Relaxed structures: P-62m TaN(10-10) on P63/mmc La(0001)

6 cells of TaN(10-10) on 7 of La(0001), with [1-219] along [5-4-10]; the film is strained by −1.4% and −4.5% in the plane and +2.6% along its normal. The learned potential PET-MAD placed the film on the substrate, for up to three pairs of terminations. DFT then relaxed up to 6 Å on each side of the interface, with the rest of the substrate held and the rest of the film rigid, and the same atoms of each slab alone.

The interface (28 La, 54 N and 54 Ta atoms), relaxed in r2SCAN+rVV10:
136
Lattice="-1.8751 9.7435 0 -7.5005 -6.4957 0 0 0 38.4" pbc="T T F"
La -7.496 -4.337 7.326
La -5.621 -1.089 7.326
La -1.871 -1.089 7.326
La -7.496 2.159 7.326
La -3.746 2.159 7.326
La -5.621 5.407 7.326
La -1.871 5.407 7.326
La -5.613 -3.259 10.095
La -7.489 -0.012 10.095
La -3.738 -0.012 10.095
La -9.364 3.236 10.095
La -5.613 3.236 10.095
La -1.863 3.236 10.095
La -3.738 6.484 10.095
La -5.515 0.982 12.946
La -2 7.38 13.027
La -7.537 -2.466 13.082
La -3.704 -2.221 13.071
La -1.989 1.006 13.067
La -7.51 4.159 13.089
La -3.836 4.075 13.322
La -7.363 0.118 15.548
La -0.321 -0.047 15.798
La -5.134 -3.009 16.024
La -4.123 0.517 16.723
La -6.416 3.169 16.779
La -0.805 3.716 16.812
La -3.069 6.469 16.758
N -8.301 -0.508 18.018
N -6.352 -2.743 18.217
N -4.52 2.691 18.234
N -2.692 8.243 18.203
N -6.391 4.942 18.275
N -2.624 0.561 18.394
Ta -6.296 -0.724 18.641
Ta -8.204 1.479 18.657
Ta -4.357 -2.847 18.81
Ta -0.649 0.446 18.776
Ta -2.563 2.568 18.829
Ta -4.405 4.722 18.787
Ta -1.543 5.334 19.94
Ta -7.167 -3.351 20.034
Ta -5.338 2.032 20.026
Ta -3.434 7.488 20.034
Ta -3.455 -0.128 20.104
N -6.862 0.714 20.146
Ta -7.186 4.217 20.051
N -4.984 -1.424 20.218
N -8.693 2.906 20.208
N -1.175 1.86 20.277
N -3.04 4.03 20.264
N -4.908 6.162 20.274
Ta -4.418 -2.851 21.715
Ta -6.303 -0.688 21.669
Ta -0.658 0.396 21.714
Ta -8.166 1.471 21.666
Ta -2.536 2.566 21.725
Ta -4.411 4.727 21.718
N -6.532 -2.779 21.922
N -8.416 -0.631 21.874
N -2.769 0.472 21.949
N -4.655 2.624 21.909
N -6.522 4.79 21.926
N -2.768 8.036 21.916
N -6.515 1.015 22.942
N -4.64 -1.14 22.956
N -0.875 2.107 22.972
N -8.376 3.176 22.956
N -2.752 4.274 22.97
N -4.627 6.435 22.969
Ta -6.289 -4.476 23.225
Ta -8.163 -2.304 23.226
Ta -2.542 -1.228 23.225
Ta -4.423 0.936 23.224
Ta -6.293 3.098 23.22
Ta -2.535 6.355 23.222
N -6.859 -3.067 24.751
Ta -5.336 -1.763 24.753
N -3.109 0.181 24.751
Ta -7.211 0.402 24.753
Ta -1.586 1.485 24.753
N -4.984 2.346 24.751
Ta -9.087 2.567 24.753
Ta -3.461 3.65 24.753
N -6.859 4.511 24.751
N -1.234 5.594 24.751
Ta -5.336 5.815 24.753
N -3.109 7.759 24.751
Ta -6.307 -4.489 26.292
Ta -8.182 -2.323 26.292
Ta -2.557 -1.241 26.292
Ta -4.432 0.924 26.292
Ta -6.307 3.09 26.292
Ta -2.557 6.337 26.292
N -4.656 -1.166 26.561
N -6.531 0.999 26.561
N -0.906 2.082 26.561
N -8.406 3.164 26.561
N -2.781 4.247 26.561
N -4.656 6.412 26.561
N -6.545 -2.8 27.601
N -8.42 -0.635 27.601
N -2.795 0.448 27.601
N -4.67 2.613 27.601
N -6.545 4.778 27.601
N -2.795 8.026 27.601
Ta -4.432 -2.866 27.818
Ta -6.307 -0.701 27.818
Ta -0.681 0.381 27.818
Ta -8.182 1.464 27.818
Ta -2.557 2.547 27.818
Ta -4.432 4.712 27.818
N -4.957 -1.426 29.317
N -6.832 0.739 29.317
N -1.207 1.822 29.317
N -8.707 2.905 29.317
N -3.082 3.987 29.317
N -4.957 6.152 29.317
Ta -7.197 -3.363 29.476
Ta -3.447 -0.115 29.476
Ta -5.322 2.05 29.476
Ta -7.197 4.215 29.476
Ta -1.572 5.298 29.476
Ta -3.447 7.463 29.476
Ta -4.511 -2.93 30.766
Ta -6.386 -0.765 30.766
Ta -0.761 0.318 30.766
Ta -8.261 1.401 30.766
Ta -2.636 2.483 30.766
Ta -4.511 4.648 30.766
N -6.414 -2.685 31.202
N -8.289 -0.52 31.202
N -2.664 0.563 31.202
N -4.539 2.728 31.202
N -6.414 4.893 31.202
N -2.664 8.141 31.202

The strained slab of P-62m TaN(10-10) alone (54 N and 54 Ta atoms), relaxed in r2SCAN+rVV10:
108
Lattice="-1.8751 9.7435 0 -7.5005 -6.4957 0 0 0 25.92" pbc="T T F"
N -6.483 -2.634 6.426
N -8.358 -0.469 6.426
N -2.732 0.614 6.426
N -4.607 2.779 6.426
N -6.483 4.944 6.426
N -2.732 8.192 6.426
Ta -4.668 -2.957 6.988
Ta -6.543 -0.792 6.988
Ta -0.917 0.291 6.988
Ta -8.418 1.374 6.988
Ta -2.792 2.456 6.988
Ta -4.668 4.622 6.988
Ta -7.357 -3.382 8.224
Ta -3.606 -0.135 8.224
Ta -5.481 2.031 8.224
Ta -7.356 4.196 8.224
Ta -1.731 5.278 8.224
Ta -3.606 7.444 8.224
N -5.105 -1.438 8.445
N -6.98 0.728 8.445
N -1.355 1.81 8.445
N -8.855 2.893 8.445
N -3.23 3.975 8.445
N -5.105 6.141 8.445
Ta -4.594 -2.891 9.906
Ta -6.469 -0.726 9.906
Ta -0.844 0.357 9.906
Ta -8.344 1.439 9.906
Ta -2.719 2.522 9.906
Ta -4.594 4.687 9.906
N -6.718 -2.835 10.106
N -8.594 -0.67 10.106
N -2.968 0.412 10.106
N -4.843 2.578 10.106
N -6.718 4.743 10.106
N -2.968 7.991 10.106
N -4.812 -1.185 11.161
N -6.688 0.98 11.161
N -1.062 2.062 11.161
N -8.563 3.145 11.161
N -2.937 4.228 11.161
N -4.812 6.393 11.161
Ta -6.475 -4.517 11.43
Ta -2.724 -1.269 11.43
Ta -4.599 0.896 11.43
Ta -6.474 3.061 11.43
Ta -0.849 4.144 11.43
Ta -2.724 6.309 11.43
N -7.042 -3.109 12.953
Ta -5.519 -1.805 12.955
N -3.291 0.139 12.953
Ta -7.394 0.36 12.955
Ta -1.768 1.443 12.955
N -5.166 2.304 12.953
Ta -3.644 3.608 12.955
N -7.042 4.469 12.953
N -1.416 5.552 12.953
Ta -5.519 5.773 12.955
N -3.291 7.717 12.953
Ta -1.768 9.021 12.955
Ta -6.489 -4.531 14.494
Ta -2.739 -1.283 14.494
Ta -4.614 0.882 14.494
Ta -6.489 3.048 14.494
Ta -0.864 4.13 14.494
Ta -2.739 6.295 14.494
N -4.838 -1.208 14.764
N -6.713 0.957 14.764
N -1.088 2.04 14.764
N -8.589 3.122 14.764
N -2.963 4.205 14.764
N -4.838 6.37 14.764
N -6.728 -2.842 15.804
N -8.603 -0.677 15.804
N -2.977 0.406 15.804
N -4.853 2.571 15.804
N -6.728 4.736 15.804
N -2.977 7.984 15.804
Ta -4.614 -2.908 16.02
Ta -6.489 -0.743 16.02
Ta -0.864 0.339 16.02
Ta -8.365 1.422 16.02
Ta -2.739 2.505 16.02
Ta -4.614 4.67 16.02
N -5.139 -1.468 17.519
N -7.014 0.697 17.519
N -1.389 1.78 17.519
N -8.89 2.862 17.519
N -3.264 3.945 17.519
N -5.139 6.11 17.519
Ta -7.38 -3.405 17.678
Ta -3.629 -0.157 17.678
Ta -5.504 2.008 17.678
Ta -7.38 4.174 17.678
Ta -1.754 5.256 17.678
Ta -3.629 7.421 17.678
Ta -4.693 -2.972 18.968
Ta -6.569 -0.807 18.968
Ta -0.943 0.276 18.968
Ta -8.444 1.359 18.968
Ta -2.818 2.441 18.968
Ta -4.693 4.606 18.968
N -6.596 -2.727 19.404
N -8.472 -0.562 19.404
N -2.846 0.521 19.404
N -4.721 2.686 19.404
N -6.596 4.851 19.404
N -2.846 8.099 19.404

The interface (28 La, 54 N and 54 Ta atoms), relaxed in r2SCAN+rVV10:
136
Lattice="-1.8751 9.7435 0 -7.5005 -6.4957 0 0 0 38.4" pbc="T T F"
La -7.496 -4.337 7.554
La -5.621 -1.089 7.554
La -1.871 -1.089 7.554
La -7.496 2.159 7.554
La -3.746 2.159 7.554
La -5.621 5.407 7.554
La -1.871 5.407 7.554
La -5.613 -3.259 10.322
La -7.489 -0.012 10.322
La -3.738 -0.012 10.322
La -9.364 3.236 10.322
La -5.613 3.236 10.322
La -1.863 3.236 10.322
La -3.738 6.484 10.322
La -3.673 4.23 13.136
La -7.605 4.036 13.187
La -3.693 -2.413 13.31
La -5.561 0.814 13.296
La -7.488 -2.21 13.378
La -1.883 7.399 13.369
La -1.922 1.016 13.58
La -5.075 3.254 15.742
La -5.389 -3.424 15.837
La -7.531 -5.708 16.9
La -7.459 1.634 16.878
La -4.735 -0.371 17.048
La -1.72 3.615 17.018
La -3.916 6.47 17.066
Ta -6.541 -3.034 18.946
N -6.707 0.521 18.918
N -1.105 1.756 18.899
Ta -4.616 2.407 18.933
N -8.512 2.821 18.891
Ta -6.556 4.504 18.898
N -5.051 -1.761 18.965
Ta -8.316 -0.687 19.008
Ta -2.556 0.337 19.01
N -3.151 3.723 18.955
N -5.085 5.81 18.979
Ta -2.576 8.006 19.06
Ta -7.364 -5.63 20.441
Ta -3.667 -2.445 20.372
Ta -5.515 -0.276 20.422
Ta -7.356 1.925 20.436
Ta -1.781 3.014 20.433
Ta -3.676 5.152 20.401
N -3.404 -0.341 20.72
N -1.561 5.102 20.74
N -3.434 7.247 20.743
N -7.173 -3.558 20.78
N -5.271 1.826 20.753
N -7.15 4.009 20.773
N -5.286 -1.959 21.736
N -7.162 0.213 21.731
N -1.542 1.3 21.726
N -9.04 2.38 21.719
N -3.426 3.466 21.736
N -5.296 5.629 21.732
Ta -5.502 -4.026 22.036
Ta -7.384 -1.856 22.022
Ta -1.763 -0.79 22
Ta -3.628 1.375 22.011
Ta -5.501 3.545 22.03
Ta -1.764 6.796 22.003
N -6.826 -3.274 23.546
Ta -4.58 -1.339 23.535
N -3.069 -0.031 23.536
Ta -6.457 0.826 23.537
Ta -0.835 1.909 23.534
N -4.945 2.132 23.543
Ta -8.336 2.991 23.533
Ta -2.711 4.078 23.535
N -6.823 4.299 23.547
N -1.201 5.389 23.54
Ta -4.582 6.242 23.534
N -3.072 7.553 23.535
Ta -5.51 -4.032 25.056
Ta -7.385 -1.867 25.056
Ta -1.759 -0.784 25.056
Ta -3.634 1.381 25.056
Ta -5.51 3.546 25.056
Ta -1.759 6.794 25.056
N -5.285 -1.95 25.35
N -7.16 0.215 25.35
N -1.535 1.298 25.35
N -9.035 2.381 25.35
N -3.41 3.463 25.35
N -5.285 5.629 25.35
N -7.16 -3.573 26.319
N -3.409 -0.325 26.319
N -5.285 1.84 26.319
N -7.16 4.005 26.319
N -1.534 5.088 26.319
N -3.409 7.253 26.319
Ta -7.38 -5.659 26.622
Ta -3.63 -2.411 26.622
Ta -5.505 -0.246 26.622
Ta -7.38 1.919 26.622
Ta -1.755 3.002 26.622
Ta -3.63 5.167 26.622
Ta -6.46 -2.969 28.129
Ta -8.335 -0.804 28.129
Ta -2.71 0.278 28.129
Ta -4.585 2.444 28.129
Ta -6.46 4.609 28.129
Ta -2.71 7.857 28.129
N -4.942 -1.653 28.166
N -6.817 0.512 28.166
N -1.192 1.595 28.166
N -8.693 2.677 28.166
N -3.067 3.76 28.166
N -4.942 5.925 28.166
Ta -7.33 -5.618 29.688
Ta -3.579 -2.37 29.688
Ta -5.454 -0.205 29.688
Ta -7.33 1.961 29.688
Ta -1.704 3.043 29.688
Ta -3.579 5.208 29.688
N -7.097 -3.521 30.027
N -3.347 -0.273 30.027
N -5.222 1.892 30.027
N -7.097 4.058 30.027
N -1.472 5.14 30.027
N -3.347 7.305 30.027
Ta -5.336 -3.886 31.05
N -5.176 -1.856 31.028
Ta -7.211 -1.721 31.05
Ta -1.585 -0.638 31.05
N -7.051 0.309 31.028
N -1.426 1.392 31.028
Ta -3.461 1.527 31.05
N -8.927 2.474 31.028
N -3.301 3.557 31.028
Ta -5.336 3.692 31.05
N -5.176 5.722 31.028
Ta -1.585 6.94 31.05

The strained slab of P-62m TaN(10-10) alone (54 N and 54 Ta atoms), relaxed in r2SCAN+rVV10:
108
Lattice="-1.8751 9.7435 0 -7.5005 -6.4957 0 0 0 25.6" pbc="T T F"
Ta -6.366 -2.885 6.783
N -4.915 -1.628 6.848
Ta -8.242 -0.72 6.782
Ta -2.616 0.362 6.782
N -6.792 0.536 6.849
N -1.166 1.619 6.849
Ta -4.49 2.528 6.783
N -8.665 2.702 6.848
N -3.04 3.785 6.848
Ta -6.367 4.693 6.782
N -4.916 5.949 6.849
Ta -2.615 7.941 6.783
Ta -7.338 -5.625 8.249
Ta -3.588 -2.377 8.249
Ta -5.463 -0.212 8.248
Ta -7.338 1.953 8.248
Ta -1.712 3.036 8.249
Ta -3.587 5.202 8.249
N -7.076 -3.506 8.551
N -3.325 -0.258 8.551
N -5.201 1.908 8.55
N -7.076 4.073 8.551
N -1.45 5.155 8.551
N -3.326 7.321 8.551
N -5.215 -1.893 9.596
N -7.09 0.273 9.596
N -1.465 1.355 9.596
N -8.966 2.438 9.596
N -3.34 3.52 9.596
N -5.215 5.686 9.596
Ta -5.433 -3.975 9.852
Ta -7.308 -1.81 9.852
Ta -1.683 -0.727 9.852
Ta -3.558 1.438 9.852
Ta -5.433 3.603 9.852
Ta -1.683 6.851 9.852
N -6.75 -3.223 11.38
Ta -4.51 -1.284 11.389
N -3 0.024 11.38
Ta -6.385 0.881 11.389
Ta -0.759 1.964 11.389
N -4.875 2.19 11.38
Ta -8.26 3.046 11.389
Ta -2.635 4.129 11.389
N -6.75 4.355 11.38
N -1.124 5.438 11.38
Ta -4.51 6.294 11.389
N -2.999 7.603 11.38
Ta -5.438 -3.98 12.902
Ta -7.313 -1.815 12.902
Ta -1.688 -0.732 12.902
Ta -3.563 1.433 12.902
Ta -5.438 3.598 12.902
Ta -1.688 6.846 12.902
N -5.214 -1.898 13.196
N -7.089 0.267 13.196
N -1.463 1.35 13.196
N -8.964 2.433 13.196
N -3.339 3.515 13.196
N -5.214 5.68 13.196
N -7.088 -3.521 14.165
N -3.338 -0.274 14.165
N -5.213 1.891 14.165
N -7.088 4.057 14.165
N -1.463 5.139 14.165
N -3.338 7.305 14.165
Ta -7.309 -5.607 14.467
Ta -3.559 -2.36 14.467
Ta -5.434 -0.194 14.467
Ta -7.309 1.971 14.467
Ta -1.684 3.054 14.467
Ta -3.559 5.219 14.467
Ta -6.389 -2.917 15.974
N -4.871 -1.601 16.012
Ta -8.264 -0.752 15.974
Ta -2.639 0.33 15.974
N -6.746 0.564 16.012
N -1.121 1.646 16.012
Ta -4.514 2.495 15.974
N -8.621 2.729 16.012
N -2.996 3.811 16.012
Ta -6.389 4.661 15.974
N -4.871 5.977 16.012
Ta -2.639 7.909 15.974
Ta -7.258 -5.566 17.533
Ta -3.508 -2.318 17.533
Ta -5.383 -0.153 17.533
Ta -7.258 2.013 17.533
Ta -1.633 3.095 17.533
Ta -3.508 5.26 17.533
N -7.026 -3.469 17.872
N -3.276 -0.221 17.872
N -5.151 1.944 17.872
N -7.026 4.109 17.872
N -1.4 5.192 17.872
N -3.276 7.357 17.872
Ta -5.264 -3.834 18.895
N -5.105 -1.804 18.874
Ta -7.139 -1.669 18.895
Ta -1.514 -0.586 18.895
N -6.98 0.361 18.874
N -1.355 1.443 18.874
Ta -3.389 1.579 18.895
N -8.855 2.526 18.874
N -3.23 3.609 18.874
Ta -5.264 3.744 18.895
N -5.105 5.774 18.874
Ta -1.514 6.992 18.895

The interface (28 La, 54 N and 54 Ta atoms), relaxed in r2SCAN+rVV10:
136
Lattice="-1.8751 9.7435 0 -7.5005 -6.4957 0 0 0 38.4" pbc="T T F"
La -7.496 -4.337 7.449
La -5.621 -1.089 7.449
La -1.871 -1.089 7.449
La -7.496 2.159 7.449
La -3.746 2.159 7.449
La -5.621 5.407 7.449
La -1.871 5.407 7.449
La -5.613 -3.259 10.218
La -7.489 -0.012 10.218
La -3.738 -0.012 10.218
La -9.364 3.236 10.218
La -5.613 3.236 10.218
La -1.863 3.236 10.218
La -3.738 6.484 10.218
La -7.51 -2.389 13.046
La -1.735 1.081 13.036
La -5.608 1.05 13.162
La -3.688 4.046 13.224
La -1.95 7.587 13.234
La -3.808 -2.168 13.293
La -7.665 4.419 14.006
La -7.472 -0.269 15.597
La -2.913 0.392 15.825
La -4.182 6.012 15.922
La -5.116 -2.44 16.778
La -1.512 3.286 16.773
La -5.83 2.636 16.912
La -2.064 8.521 16.932
Ta -6.43 -5.247 18.734
Ta -7.362 -0.345 18.736
Ta -4.541 0.151 18.783
Ta -1.763 0.705 18.818
N -3.463 1.945 18.845
Ta -5.47 5.06 18.805
Ta -2.662 5.588 18.779
N -4.346 6.822 18.837
N -5.306 -3.483 18.926
N -6.215 1.401 18.948
N -0.621 2.477 18.907
N -1.553 7.356 18.955
N -5.779 -1.101 19.933
N -0.131 -0.005 19.933
N -6.713 3.789 19.938
N -1.058 4.867 19.935
N -2.964 -0.553 19.968
N -3.876 4.334 19.951
Ta -6.885 -2.863 20.231
Ta -4.071 -2.315 20.238
Ta -7.815 2.024 20.236
Ta -2.195 3.104 20.237
Ta -3.137 7.973 20.244
Ta -5.004 2.568 20.252
N -5.384 -3.093 21.76
Ta -5.944 -0.188 21.752
Ta -3.129 0.358 21.772
Ta -0.31 0.897 21.756
N -6.315 1.778 21.767
N -3.499 2.32 21.764
N -0.69 2.862 21.758
Ta -6.881 4.686 21.758
Ta -4.061 5.228 21.765
Ta -1.243 5.769 21.753
N -4.442 7.188 21.763
N -1.627 7.734 21.765
Ta -6.879 -2.875 23.277
Ta -4.067 -2.336 23.279
Ta -7.816 1.998 23.279
Ta -5.004 2.54 23.282
Ta -2.188 3.079 23.28
Ta -3.127 7.951 23.281
N -5.764 -1.103 23.568
N -2.95 -0.565 23.578
N -0.136 -0.02 23.571
N -6.701 3.769 23.572
N -3.886 4.309 23.575
N -1.073 4.853 23.569
N -5.291 -3.536 24.549
N -6.229 1.336 24.549
N -3.416 1.877 24.549
N -0.603 2.418 24.549
N -4.353 6.749 24.549
N -1.541 7.29 24.549
Ta -6.412 -5.314 24.842
Ta -7.35 -0.442 24.842
Ta -4.537 0.1 24.842
Ta -1.724 0.641 24.842
Ta -5.475 4.971 24.842
Ta -2.662 5.513 24.842
Ta -5.468 -2.633 26.367
Ta -2.655 -2.091 26.367
N -5.845 -0.677 26.374
N -3.033 -0.136 26.374
N -0.22 0.405 26.374
Ta -6.405 2.239 26.367
Ta -3.593 2.78 26.367
Ta -0.78 3.322 26.367
N -6.783 4.195 26.374
N -3.97 4.736 26.374
N -1.157 5.277 26.374
Ta -1.718 8.193 26.367
Ta -6.414 -5.295 27.899
Ta -7.352 -0.423 27.899
Ta -4.539 0.118 27.899
Ta -1.726 0.659 27.899
Ta -5.477 4.99 27.899
Ta -2.664 5.531 27.899
N -5.299 -3.509 28.17
N -6.237 1.363 28.17
N -3.424 1.904 28.17
N -0.611 2.445 28.17
N -4.361 6.776 28.17
N -1.549 7.317 28.17
N -5.773 -1.052 29.248
N -2.96 -0.511 29.248
N -0.147 0.031 29.248
N -6.71 3.82 29.248
N -3.898 4.361 29.248
N -1.085 4.902 29.248
Ta -6.875 -2.903 29.5
Ta -4.062 -2.362 29.5
Ta -7.812 1.969 29.5
Ta -5 2.51 29.5
Ta -2.187 3.051 29.5
Ta -3.124 7.923 29.5
N -5.351 -3.23 30.887
N -6.289 1.642 30.887
N -3.476 2.183 30.887
N -0.663 2.724 30.887
N -4.414 7.055 30.887
N -1.601 7.596 30.887
Ta -5.934 -0.205 31.038
Ta -3.121 0.337 31.038
Ta -0.308 0.878 31.038
Ta -6.872 4.667 31.038
Ta -4.059 5.208 31.038
Ta -1.246 5.75 31.038

The strained slab of P-62m TaN(10-10) alone (54 N and 54 Ta atoms), relaxed in r2SCAN+rVV10:
108
Lattice="-1.8751 9.7435 0 -7.5005 -6.4957 0 0 0 25.6" pbc="T T F"
Ta -6.82 -4.796 6.675
Ta -7.757 0.076 6.675
Ta -4.945 0.617 6.675
Ta -2.132 1.159 6.675
Ta -5.882 5.489 6.675
Ta -3.07 6.03 6.675
N -5.685 -3.105 6.822
N -6.623 1.767 6.822
N -3.81 2.308 6.822
N -0.997 2.849 6.822
N -4.748 7.18 6.822
N -1.935 7.721 6.822
N -6.146 -0.713 7.751
N -3.334 -0.172 7.751
N -0.521 0.37 7.751
N -7.084 4.159 7.751
N -4.271 4.7 7.751
N -1.458 5.241 7.751
Ta -7.267 -2.461 8.125
Ta -4.454 -1.919 8.125
Ta -1.641 -1.378 8.125
Ta -8.204 2.411 8.125
Ta -5.392 2.952 8.125
Ta -2.579 3.494 8.125
Ta -5.386 -4.661 9.597
N -5.763 -2.702 9.634
N -2.951 -2.161 9.634
Ta -6.323 0.21 9.597
Ta -3.51 0.752 9.597
Ta -0.698 1.293 9.597
N -6.701 2.17 9.634
N -3.888 2.712 9.634
N -1.076 3.253 9.634
Ta -4.448 5.623 9.597
Ta -1.635 6.165 9.597
N -2.013 8.124 9.634
Ta -7.266 -2.472 11.154
Ta -4.453 -1.931 11.153
Ta -1.641 -1.389 11.153
Ta -8.204 2.4 11.153
Ta -5.391 2.941 11.154
Ta -2.578 3.482 11.154
N -6.151 -0.697 11.417
N -3.338 -0.156 11.417
N -0.525 0.385 11.417
N -7.088 4.175 11.417
N -4.276 4.716 11.417
N -1.463 5.257 11.417
N -5.678 -3.137 12.407
N -6.616 1.734 12.407
N -3.803 2.276 12.407
N -0.99 2.817 12.407
N -4.741 7.148 12.407
N -1.928 7.689 12.407
Ta -6.8 -4.915 12.7
Ta -7.737 -0.043 12.7
Ta -4.924 0.498 12.7
Ta -2.112 1.04 12.7
Ta -5.862 5.37 12.7
Ta -3.049 5.911 12.7
Ta -5.855 -2.234 14.225
Ta -3.042 -1.692 14.225
N -6.232 -0.278 14.232
N -3.42 0.263 14.232
N -0.607 0.804 14.232
Ta -6.793 2.638 14.225
Ta -3.98 3.179 14.225
Ta -1.167 3.721 14.225
N -7.17 4.593 14.232
N -4.357 5.135 14.232
N -1.544 5.676 14.232
Ta -2.105 8.592 14.225
Ta -6.801 -4.896 15.757
Ta -7.739 -0.024 15.757
Ta -4.926 0.517 15.757
Ta -2.113 1.058 15.757
Ta -5.864 5.389 15.757
Ta -3.051 5.93 15.757
N -5.686 -3.11 16.028
N -6.624 1.761 16.028
N -3.811 2.303 16.028
N -0.998 2.844 16.028
N -4.749 7.175 16.028
N -1.936 7.716 16.028
N -6.16 -0.653 17.106
N -3.347 -0.112 17.106
N -0.534 0.43 17.106
N -7.098 4.219 17.106
N -4.285 4.76 17.106
N -1.472 5.301 17.106
Ta -7.262 -2.504 17.358
Ta -4.449 -1.963 17.358
Ta -8.2 2.368 17.358
Ta -5.387 2.909 17.358
Ta -2.574 3.45 17.358
Ta -3.512 8.322 17.358
N -5.738 -2.831 18.744
N -2.926 -2.29 18.744
N -6.676 2.041 18.744
N -3.863 2.582 18.744
N -1.051 3.123 18.744
N -1.988 7.995 18.744
Ta -6.321 0.194 18.896
Ta -3.508 0.735 18.896
Ta -0.696 1.277 18.896
Ta -7.259 5.066 18.896
Ta -4.446 5.607 18.896
Ta -1.633 6.148 18.896
